Relaxed crystal structures

Ag2CrO4 (Pnma), relaxed in r2SCAN+rVV10:
{"group": "Pnma", "cell": {"a": 9.953, "b": 6.915, "c": 5.442}, "sites": [["Ag", "4a", 0, 0, 0], ["Ag", "4c", 0.1339, 0.25, 0.5035], ["Cr", "4c", 0.3172, 0.25, 0.0161], ["O", "4c", 0.1515, 0.25, 0.0705], ["O", "4c", 0.3513, 0.25, 0.7194], ["O", "8d", 0.1159, 0.556, 0.6451]]}

Cd2GeO4 (Pnma), relaxed in r2SCAN+rVV10:
{"group": "Pnma", "cell": {"a": 11.107, "b": 6.573, "c": 5.21}, "sites": [["Cd", "4a", 0, 0, 0], ["Cd", "4c", 0.2197, 0.25, 0.4875], ["Ge", "4c", 0.4012, 0.25, 0.9331], ["O", "4c", 0.0475, 0.25, 0.7108], ["O", "4c", 0.4039, 0.25, 0.267], ["O", "8d", 0.1659, 0.5386, 0.2792]]}

Cd3AsCl3 (Pnma), relaxed in r2SCAN+rVV10:
{"group": "Pnma", "cell": {"a": 13.183, "b": 8.056, "c": 7.042}, "sites": [["Cd", "4a", 0, 0, 0], ["Cd", "4c", 0.0874, 0.25, 0.5066], ["Cd", "4c", 0.26, 0.25, 0.0053], ["As", "4c", 0.0829, 0.25, 0.1496], ["Cl", "4c", 0.4167, 0.25, 0.8009], ["Cl", "8d", 0.1692, 0.0186, 0.7035]]}

AgCdVO4 (Pnma), relaxed in r2SCAN+rVV10:
{"group": "Pnma", "cell": {"a": 9.801, "b": 6.956, "c": 5.417}, "sites": [["Ag", "4c", 0.1491, 0.25, 0.4938], ["Cd", "4a", 0, 0, 0], ["V", "4c", 0.3216, 0.25, 0.0087], ["O", "4c", 0.1437, 0.25, 0.0547], ["O", "4c", 0.3741, 0.25, 0.7024], ["O", "8d", 0.117, 0.5526, 0.6532]]}

Dy2ZnS4 (Pnma), relaxed in r2SCAN+rVV10:
{"group": "Pnma", "cell": {"a": 13.418, "b": 7.846, "c": 6.284}, "sites": [["Dy", "4a", 0, 0, 0], ["Dy", "4c", 0.2336, 0.25, 0.4931], ["Zn", "4c", 0.4079, 0.25, 0.9101], ["S", "4c", 0.0695, 0.25, 0.742], ["S", "4c", 0.4101, 0.25, 0.272], ["S", "8d", 0.1686, 0.5148, 0.2446]]}
